Relaxed structures from a DFT study of Cr on Ru's site at the prismatic ⟨a⟩ edge dislocation in Ru (P63/mmc)

They can include metastable forms and reference structures, such as a clean host or a free molecule. Learned potentials proposed many of the starting structures, and made any amorphous part.

The defect in the dipole's cell (CrRu647, net moment 1.7 μB), relaxed in PBEsol with the first 424 atoms held:
648
Lattice="36.5623 0 0 1.2785 27.9945 0 0 0 8.4954" pbc="T T T"
Ru 33.139 1.44 0.001
Ru 16.396 1.511 0.001
Ru 13.59 1.647 0.001
Ru 35.95 1.571 0.001
Ru 2.203 1.706 0.001
Ru 5.069 1.844 0.001
Ru 10.767 1.772 0.001
Ru 7.897 1.909 0.001
Ru 20.654 3.629 0.001
Ru 28.887 3.576 0.001
Ru 17.89 3.741 0.001
Ru 31.65 3.666 0.001
Ru 34.426 3.784 0.001
Ru 0.657 3.914 0.001
Ru 15.121 3.865 0.001
Ru 12.313 3.998 0.001
Ru 3.474 4.056 0.001
Ru 9.509 4.143 0.001
Ru 6.395 4.243 0.001
Ru 22.066 5.915 0.001
Ru 24.777 5.869 0.001
Ru 27.488 5.876 0.001
Ru 30.207 5.932 0.001
Ru 19.352 6 0.001
Ru 32.933 6.026 0.001
Ru 16.627 6.112 0.001
Ru 35.669 6.143 0.001
Ru 13.882 6.231 0.001
Ru 1.887 6.271 0.001
Ru 4.671 6.44 0
Ru 8.126 6.424 0.002
Ru 11.076 6.373 0.001
Ru 23.445 8.224 0.001
Ru 26.122 8.202 0.002
Ru 28.802 8.229 0.001
Ru 20.774 8.295 0.001
Ru 31.477 8.304 0.001
Ru 18.115 8.397 0.001
Ru 34.137 8.417 0.001
Ru 15.479 8.521 0.001
Ru 36.764 8.554 0.001
Ru 2.775 8.739 0.001
Ru 12.884 8.674 0.001
Ru 5.314 8.927 0
Ru 10.343 8.872 0.001
Ru 7.816 8.973 0
Ru 24.787 10.545 0.002
Ru 27.44 10.544 0.001
Ru 22.142 10.601 0.001
Ru 30.089 10.6 0.002
Ru 19.509 10.702 0.001
Ru 32.725 10.705 0.001
Ru 16.89 10.828 0.001
Ru 35.343 10.842 0.001
Ru 1.378 11.002 0.001
Ru 14.286 10.968 0.001
Ru 11.699 11.111 0
Ru 3.963 11.15 0
Ru 9.12 11.232 0
Ru 6.54 11.268 0
Ru 18.256 13.143 0.001
Ru 33.964 13.14 0.001
Ru 15.657 13.281 0.001
Ru 36.562 13.297 0.001
Ru 2.6 13.446 0.001
Ru 13.059 13.422 0.001
Ru 10.453 13.534 0
Ru 5.211 13.555 0
Ru 7.834 13.588 0
Ru 17.01 15.596 0.001
Ru 35.2 15.591 0.001
Ru 1.245 15.732 0.001
Ru 14.404 15.726 0.001
Ru 3.868 15.844 0.001
Ru 11.784 15.834 0.001
Ru 6.508 15.903 0
Ru 9.151 15.898 0
Ru 15.769 18.034 0.001
Ru 36.43 18.025 0.001
Ru 2.503 18.141 0.001
Ru 13.133 18.141 0.001
Ru 5.159 18.216 0.001
Ru 7.822 18.243 0
Ru 10.483 18.217 0.001
Ru 1.092 20.422 0.001
Ru 14.523 20.439 0.001
Ru 3.776 20.514 0.001
Ru 11.845 20.524 0.001
Ru 6.469 20.566 0.001
Ru 9.158 20.57 0.001
Ru 2.343 22.786 0.001
Ru 13.249 22.813 0.001
Ru 5.077 22.868 0.001
Ru 7.804 22.904 0.001
Ru 10.526 22.884 0.001
Ru 37.432 25.022 0.001
Ru 3.651 25.136 0.001
Ru 14.694 25.067 0.001
Ru 6.417 25.216 0.001
Ru 9.171 25.229 0.001
Ru 11.925 25.176 0.001
Ru 35.924 27.229 0.001
Ru 16.175 27.292 0.001
Ru 2.173 27.36 0.001
Ru 13.38 27.418 0.001
Ru 4.981 27.483 0.001
Ru 10.567 27.534 0.001
Ru 7.786 27.562 0.001
Ru 14.957 0.839 2.125
Ru 34.579 0.771 2.125
Ru 0.827 0.902 2.125
Ru 3.659 1.037 2.125
Ru 12.157 0.965 2.125
Ru 6.496 1.134 2.125
Ru 9.307 1.102 2.125
Ru 19.245 2.928 2.125
Ru 30.288 2.863 2.125
Ru 16.472 3.05 2.125
Ru 33.07 2.978 2.125
Ru 35.86 3.106 2.125
Ru 2.108 3.243 2.125
Ru 13.678 3.187 2.125
Ru 10.872 3.315 2.124
Ru 4.968 3.399 2.125
Ru 7.934 3.515 2.124
Ru 23.413 5.112 2.125
Ru 26.134 5.093 2.125
Ru 28.861 5.13 2.125
Ru 20.689 5.183 2.125
Ru 31.595 5.213 2.125
Ru 17.957 5.288 2.125
Ru 34.339 5.323 2.125
Ru 0.541 5.446 2.125
Ru 15.217 5.404 2.125
Ru 12.43 5.527 2.125
Ru 3.346 5.568 2.125
Ru 6.318 5.638 2.125
Ru 9.603 5.611 2.124
Ru 24.779 7.427 2.125
Ru 27.469 7.432 2.125
Ru 22.092 7.472 2.125
Ru 30.161 7.484 2.125
Ru 19.414 7.556 2.125
Ru 32.845 7.577 2.125
Ru 16.748 7.666 2.125
Ru 35.508 7.695 2.125
Ru 1.57 7.84 2.125
Ru 14.112 7.795 2.125
Ru 4.108 8.04 2.125
Ru 6.596 8.019 2.122
Ru 11.534 7.96 2.124
Ru 9.025 8.075 2.125
Ru 23.453 9.779 2.125
Ru 26.115 9.755 2.125
Ru 28.778 9.782 2.125
Ru 20.803 9.855 2.125
Ru 31.433 9.858 2.125
Ru 18.169 9.961 2.125
Ru 34.069 9.974 2.125
Ru 15.552 10.085 2.125
Ru 36.681 10.11 2.125
Ru 12.957 10.219 2.124
Ru 2.706 10.267 2.124
Ru 5.28 10.43 2.124
Ru 10.38 10.374 2.124
Ru 7.823 10.495 2.124
Ru 19.533 12.269 2.125
Ru 32.691 12.267 2.125
Ru 16.926 12.399 2.125
Ru 35.298 12.409 2.125
Ru 14.328 12.541 2.125
Ru 1.331 12.571 2.125
Ru 3.927 12.704 2.124
Ru 11.735 12.678 2.124
Ru 6.529 12.803 2.124
Ru 9.135 12.777 2.124
Ru 15.679 14.852 2.125
Ru 36.534 14.86 2.125
Ru 2.579 14.997 2.124
Ru 13.073 14.981 2.124
Ru 5.198 15.096 2.124
Ru 7.83 15.126 2.124
Ru 10.457 15.081 2.124
Ru 1.212 17.295 2.125
Ru 14.427 17.294 2.125
Ru 3.847 17.399 2.124
Ru 11.796 17.395 2.124
Ru 6.497 17.454 2.124
Ru 9.149 17.451 2.124
Ru 36.362 19.583 2.125
Ru 2.46 19.695 2.125
Ru 13.163 19.7 2.124
Ru 5.136 19.769 2.124
Ru 7.815 19.795 2.124
Ru 10.493 19.772 2.124
Ru 1.005 21.973 2.125
Ru 14.585 21.995 2.125
Ru 3.73 22.066 2.125
Ru 6.45 22.121 2.124
Ru 9.16 22.127 2.124
Ru 11.872 22.081 2.124
Ru 2.289 24.333 2.125
Ru 5.052 24.422 2.124
Ru 10.537 24.442 2.125
Ru 13.284 24.367 2.125
Ru 7.796 24.463 2.124
Ru 14.748 26.611 2.125
Ru 37.363 26.559 2.125
Ru 3.606 26.682 2.125
Ru 11.949 26.733 2.125
Ru 6.4 26.777 2.125
Ru 9.174 26.795 2.124
Ru 33.139 1.44 4.249
Ru 16.396 1.511 4.249
Ru 13.59 1.647 4.249
Ru 35.95 1.571 4.249
Ru 2.203 1.706 4.249
Ru 5.069 1.844 4.248
Ru 10.767 1.772 4.249
Ru 7.897 1.909 4.248
Ru 20.654 3.629 4.249
Ru 28.887 3.576 4.249
Ru 17.89 3.741 4.249
Ru 31.65 3.666 4.249
Ru 34.426 3.784 4.249
Ru 0.657 3.914 4.249
Ru 15.121 3.864 4.249
Ru 12.313 3.998 4.249
Ru 3.474 4.056 4.248
Ru 9.509 4.143 4.249
Ru 6.395 4.243 4.249
Ru 22.066 5.915 4.249
Ru 24.777 5.869 4.249
Ru 27.488 5.876 4.249
Ru 30.207 5.932 4.249
Ru 19.352 6 4.249
Ru 32.933 6.026 4.249
Ru 16.627 6.112 4.249
Ru 35.669 6.143 4.249
Ru 13.882 6.231 4.248
Ru 1.887 6.271 4.248
Ru 4.671 6.439 4.248
Ru 8.126 6.424 4.25
Ru 11.076 6.373 4.249
Ru 23.445 8.224 4.249
Ru 26.122 8.202 4.249
Ru 28.802 8.229 4.249
Ru 20.774 8.295 4.249
Ru 31.477 8.304 4.249
Ru 18.115 8.397 4.249
Ru 34.137 8.417 4.249
Ru 15.479 8.521 4.249
Ru 36.764 8.554 4.249
Ru 2.775 8.739 4.248
Ru 12.884 8.674 4.248
Ru 5.314 8.927 4.248
Ru 10.343 8.872 4.249
Ru 7.816 8.973 4.247
Ru 24.787 10.545 4.249
Ru 27.44 10.544 4.249
Ru 22.142 10.601 4.249
Ru 30.089 10.6 4.249
Ru 19.509 10.702 4.249
Ru 32.725 10.705 4.249
Ru 16.89 10.828 4.249
Ru 35.343 10.842 4.249
Ru 1.378 11.002 4.248
Ru 14.286 10.968 4.249
Ru 11.699 11.111 4.248
Ru 3.963 11.15 4.248
Ru 9.12 11.232 4.248
Ru 6.54 11.268 4.248
Ru 18.256 13.143 4.249
Ru 33.964 13.14 4.249
Ru 15.657 13.281 4.249
Ru 36.562 13.297 4.249
Ru 2.6 13.446 4.248
Ru 13.059 13.422 4.248
Ru 10.453 13.534 4.248
Ru 5.211 13.555 4.248
Ru 7.834 13.588 4.248
Ru 17.01 15.596 4.249
Ru 35.2 15.591 4.249
Ru 1.245 15.732 4.248
Ru 14.404 15.726 4.248
Ru 3.868 15.844 4.248
Ru 11.784 15.834 4.248
Ru 6.508 15.903 4.248
Ru 9.151 15.898 4.248
Ru 15.769 18.034 4.249
Ru 36.43 18.025 4.249
Ru 2.503 18.141 4.248
Ru 13.133 18.141 4.248
Ru 5.159 18.216 4.248
Ru 7.822 18.243 4.248
Ru 10.483 18.217 4.248
Ru 1.092 20.422 4.249
Ru 14.523 20.439 4.248
Ru 3.776 20.514 4.248
Ru 11.845 20.524 4.248
Ru 6.469 20.566 4.248
Ru 9.158 20.57 4.248
Ru 2.343 22.786 4.249
Ru 13.249 22.813 4.248
Ru 5.077 22.868 4.248
Ru 7.804 22.904 4.248
Ru 10.526 22.884 4.248
Ru 37.432 25.022 4.249
Ru 3.651 25.136 4.249
Ru 14.694 25.067 4.249
Ru 6.417 25.216 4.248
Ru 9.171 25.229 4.248
Ru 11.925 25.176 4.248
Ru 35.924 27.229 4.249
Ru 16.175 27.292 4.249
Ru 2.173 27.36 4.249
Ru 13.38 27.418 4.249
Ru 4.981 27.483 4.249
Ru 10.567 27.534 4.248
Ru 7.786 27.562 4.248
Ru 14.957 0.839 6.372
Ru 34.579 0.771 6.373
Ru 0.827 0.902 6.372
Ru 3.659 1.037 6.372
Ru 12.157 0.965 6.373
Ru 6.496 1.134 6.372
Ru 9.307 1.102 6.372
Ru 19.245 2.928 6.373
Ru 30.288 2.863 6.373
Ru 16.472 3.05 6.373
Ru 33.07 2.978 6.373
Ru 35.86 3.106 6.372
Ru 2.108 3.243 6.372
Ru 13.678 3.187 6.373
Ru 10.872 3.315 6.372
Ru 4.968 3.399 6.372
Ru 7.934 3.515 6.372
Ru 23.413 5.112 6.373
Ru 26.134 5.093 6.373
Ru 28.861 5.13 6.373
Ru 20.689 5.183 6.373
Ru 31.595 5.213 6.373
Ru 17.957 5.288 6.373
Ru 34.339 5.323 6.372
Ru 0.541 5.446 6.372
Ru 15.217 5.404 6.373
Ru 12.43 5.527 6.373
Ru 3.346 5.568 6.373
Ru 6.318 5.638 6.373
Ru 9.602 5.611 6.372
Ru 24.779 7.427 6.373
Ru 27.469 7.432 6.373
Ru 22.092 7.472 6.373
Ru 30.161 7.484 6.373
Ru 19.414 7.556 6.373
Ru 32.845 7.577 6.372
Ru 16.748 7.666 6.373
Ru 35.508 7.695 6.373
Ru 1.57 7.84 6.373
Ru 14.112 7.795 6.372
Ru 4.108 8.04 6.372
Ru 6.596 8.019 6.37
Ru 11.534 7.96 6.372
Ru 9.025 8.075 6.372
Ru 23.453 9.779 6.373
Ru 26.115 9.755 6.373
Ru 28.778 9.782 6.373
Ru 20.803 9.855 6.373
Ru 31.433 9.858 6.373
Ru 18.169 9.961 6.373
Ru 34.069 9.974 6.373
Ru 15.552 10.085 6.372
Ru 36.681 10.11 6.372
Ru 12.957 10.219 6.372
Ru 2.706 10.267 6.372
Ru 5.28 10.43 6.371
Ru 10.38 10.374 6.372
Ru 7.823 10.495 6.371
Ru 19.533 12.269 6.373
Ru 32.691 12.267 6.373
Ru 16.926 12.399 6.372
Ru 35.298 12.409 6.372
Ru 14.328 12.541 6.372
Ru 1.331 12.571 6.372
Ru 3.927 12.704 6.372
Ru 11.735 12.678 6.372
Ru 6.529 12.803 6.371
Ru 9.135 12.777 6.371
Ru 15.679 14.852 6.372
Ru 36.534 14.86 6.372
Ru 2.579 14.997 6.372
Ru 13.073 14.981 6.372
Ru 5.198 15.096 6.371
Ru 7.83 15.126 6.372
Ru 10.457 15.081 6.371
Ru 1.212 17.295 6.372
Ru 14.427 17.294 6.372
Ru 3.847 17.399 6.372
Ru 11.796 17.395 6.372
Ru 6.497 17.454 6.372
Ru 9.149 17.451 6.372
Ru 36.362 19.583 6.372
Ru 2.46 19.695 6.372
Ru 13.163 19.7 6.372
Ru 5.136 19.769 6.372
Ru 7.815 19.795 6.372
Ru 10.493 19.772 6.372
Ru 1.005 21.973 6.372
Ru 14.585 21.995 6.372
Ru 3.73 22.066 6.372
Ru 6.45 22.121 6.372
Ru 9.16 22.127 6.372
Ru 11.872 22.081 6.372
Ru 2.289 24.333 6.372
Ru 5.052 24.422 6.372
Ru 10.537 24.442 6.372
Ru 13.284 24.367 6.372
Ru 7.796 24.463 6.372
Ru 14.748 26.611 6.372
Ru 37.363 26.559 6.372
Ru 3.606 26.682 6.372
Ru 11.949 26.733 6.372
Ru 6.4 26.777 6.372
Ru 9.174 26.795 6.372
Ru 24.767 1.196 0.001
Ru 27.539 1.217 0.002
Ru 21.994 1.255 0.002
Ru 30.334 1.318 0.001
Ru 19.194 1.383 0.001
Ru 26.141 3.532 0.001
Ru 23.402 3.551 0.001
Ru 23.479 12.916 0.001
Ru 26.106 12.872 0.001
Ru 28.738 12.905 0.001
Ru 20.864 13.015 0.001
Ru 31.356 13.004 0.001
Ru 24.801 15.221 0.002
Ru 27.405 15.2 0.001
Ru 22.2 15.319 0.002
Ru 30.008 15.299 0.002
Ru 32.604 15.43 0.001
Ru 19.608 15.451 0.001
Ru 26.108 17.506 0
Ru 23.554 17.621 -0.001
Ru 28.652 17.576 0.001
Ru 31.228 17.737 0.002
Ru 20.975 17.772 0.001
Ru 18.383 17.909 0.001
Ru 33.816 17.889 0.001
Ru 24.902 19.939 0.024
Ru 22.391 20.03 0.002
Ru 27.329 19.981 0
Ru 29.824 19.962 0.001
Ru 19.819 20.199 0.004
Ru 32.366 20.163 0.001
Ru 17.186 20.328 0.001
Ru 34.992 20.304 0.001
Ru 27.696 22.335 0.003
Ru 30.613 22.433 0.001
Ru 21.496 22.47 0.003
Ru 18.715 22.59 0.001
Ru 33.41 22.554 0.001
Ru 15.979 22.708 0.001
Ru 36.165 22.677 0.001
Ru 28.995 24.61 0.005
Ru 23.068 24.674 -0.001
Ru 20.258 24.808 0.001
Ru 31.841 24.758 0.001
Ru 17.466 24.946 0.001
Ru 34.647 24.896 0.001
Ru 24.64 26.878 0.001
Ru 27.441 26.853 0
Ru 21.785 27.023 0.001
Ru 30.29 26.965 0.003
Ru 33.116 27.099 0.001
Ru 18.981 27.157 0.002
Ru 26.151 0.427 2.125
Ru 23.377 0.452 2.125
Ru 28.961 0.517 2.125
Ru 20.562 0.573 2.125
Ru 31.767 0.641 2.125
Ru 17.765 0.704 2.125
Ru 22.016 2.816 2.125
Ru 24.768 2.764 2.125
Ru 27.521 2.78 2.125
Ru 24.786 12.1 2.125
Ru 27.43 12.096 2.125
Ru 22.153 12.162 2.125
Ru 30.068 12.157 2.125
Ru 26.102 14.412 2.126
Ru 28.725 14.446 2.126
Ru 23.483 14.462 2.125
Ru 20.876 14.572 2.125
Ru 31.335 14.555 2.125
Ru 18.278 14.713 2.125
Ru 33.935 14.704 2.125
Ru 27.393 16.735 2.126
Ru 24.814 16.765 2.125
Ru 22.236 16.883 2.125
Ru 29.97 16.854 2.126
Ru 19.647 17.024 2.125
Ru 32.557 16.998 2.125
Ru 17.046 17.166 2.125
Ru 35.155 17.158 2.125
Ru 26.119 19.026 2.126
Ru 23.587 19.119 2.125
Ru 28.617 19.075 2.126
Ru 21.046 19.317 2.125
Ru 31.157 19.269 2.125
Ru 33.733 19.446 2.125
Ru 18.453 19.472 2.125
Ru 15.821 19.597 2.125
Ru 29.324 21.548 2.125
Ru 22.828 21.608 2.125
Ru 25.827 21.582 2.122
Ru 32.067 21.734 2.125
Ru 20.049 21.766 2.125
Ru 17.306 21.882 2.125
Ru 34.839 21.855 2.125
Ru 27.578 23.748 2.124
Ru 24.423 23.834 2.124
Ru 30.474 23.949 2.125
Ru 21.626 23.997 2.125
Ru 18.814 24.131 2.125
Ru 33.292 24.087 2.125
Ru 36.078 24.216 2.125
Ru 16.048 24.255 2.125
Ru 26.045 26.063 2.125
Ru 23.179 26.215 2.125
Ru 28.876 26.156 2.125
Ru 20.348 26.347 2.125
Ru 31.744 26.295 2.125
Ru 34.556 26.431 2.125
Ru 17.543 26.485 2.125
Ru 24.767 1.196 4.249
Ru 27.539 1.217 4.248
Ru 21.994 1.255 4.248
Ru 30.334 1.318 4.249
Ru 19.194 1.383 4.25
Ru 26.141 3.532 4.249
Ru 23.402 3.551 4.249
Ru 23.479 12.916 4.25
Ru 26.106 12.872 4.249
Ru 28.738 12.905 4.25
Ru 20.864 13.015 4.25
Ru 31.356 13.004 4.25
Ru 24.8 15.221 4.249
Ru 27.405 15.2 4.25
Ru 22.2 15.319 4.249
Ru 30.008 15.299 4.249
Ru 32.604 15.43 4.249
Ru 19.608 15.451 4.249
Ru 31.229 17.737 4.249
Ru 20.975 17.772 4.25
Ru 18.383 17.909 4.25
Ru 33.816 17.889 4.249
Ru 24.902 19.94 4.227
Ru 22.39 20.029 4.249
Ru 29.824 19.962 4.249
Ru 19.819 20.199 4.246
Ru 32.366 20.163 4.249
Ru 17.186 20.328 4.249
Ru 34.992 20.304 4.249
Ru 27.695 22.334 4.246
Ru 30.612 22.433 4.249
Ru 21.495 22.47 4.247
Ru 18.715 22.59 4.248
Ru 33.411 22.554 4.249
Ru 15.979 22.708 4.249
Ru 36.165 22.677 4.249
Ru 28.994 24.61 4.245
Ru 20.258 24.808 4.248
Ru 31.841 24.758 4.249
Ru 17.466 24.945 4.248
Ru 34.647 24.896 4.249
Ru 24.64 26.878 4.25
Ru 21.785 27.023 4.249
Ru 30.29 26.964 4.247
Ru 33.116 27.099 4.249
Ru 18.981 27.157 4.248
Ru 26.108 17.506 4.252
Ru 23.554 17.62 4.251
Ru 28.652 17.576 4.251
Ru 27.329 19.98 4.254
Ru 24.314 22.351 4.253
Ru 26.023 24.439 4.253
Ru 23.068 24.674 4.251
Ru 27.441 26.853 4.25
Ru 26.152 0.429 6.373
Ru 23.377 0.452 6.373
Ru 28.959 0.514 6.373
Ru 20.565 0.57 6.373
Ru 31.767 0.641 6.373
Ru 17.765 0.703 6.372
Ru 22.015 2.816 6.373
Ru 24.769 2.764 6.373
Ru 27.522 2.779 6.373
Ru 24.786 12.1 6.373
Ru 27.429 12.097 6.373
Ru 22.153 12.163 6.373
Ru 30.068 12.157 6.373
Ru 26.101 14.412 6.373
Ru 23.484 14.465 6.373
Ru 28.723 14.451 6.373
Ru 20.877 14.573 6.373
Ru 31.334 14.556 6.373
Ru 18.279 14.713 6.373
Ru 33.935 14.704 6.373
Ru 27.392 16.74 6.373
Ru 24.812 16.765 6.373
Ru 22.236 16.888 6.373
Ru 29.969 16.858 6.373
Ru 19.647 17.023 6.373
Ru 32.557 16.998 6.373
Ru 17.045 17.166 6.373
Ru 35.155 17.157 6.373
Ru 23.592 19.132 6.373
Ru 26.101 19.068 6.373
Ru 28.61 19.084 6.374
Ru 21.046 19.319 6.373
Ru 31.155 19.27 6.373
Ru 33.733 19.446 6.373
Ru 18.455 19.473 6.373
Ru 15.821 19.597 6.372
Ru 22.784 21.597 6.372
Cr 25.938 21.612 6.375
Ru 29.328 21.553 6.373
Ru 32.069 21.734 6.373
Ru 20.052 21.767 6.373
Ru 17.304 21.882 6.373
Ru 34.839 21.855 6.373
Ru 24.445 23.81 6.372
Ru 27.595 23.757 6.372
Ru 30.471 23.95 6.373
Ru 21.625 23.996 6.372
Ru 18.814 24.13 6.372
Ru 33.294 24.088 6.373
Ru 36.077 24.216 6.373
Ru 16.048 24.255 6.373
Ru 26.042 26.059 6.373
Ru 23.182 26.212 6.372
Ru 28.885 26.159 6.373
Ru 20.346 26.347 6.373
Ru 31.743 26.296 6.373
Ru 34.556 26.431 6.373
Ru 17.544 26.485 6.372
Ru 24.312 22.351 8.494
Ru 26.023 24.439 8.494
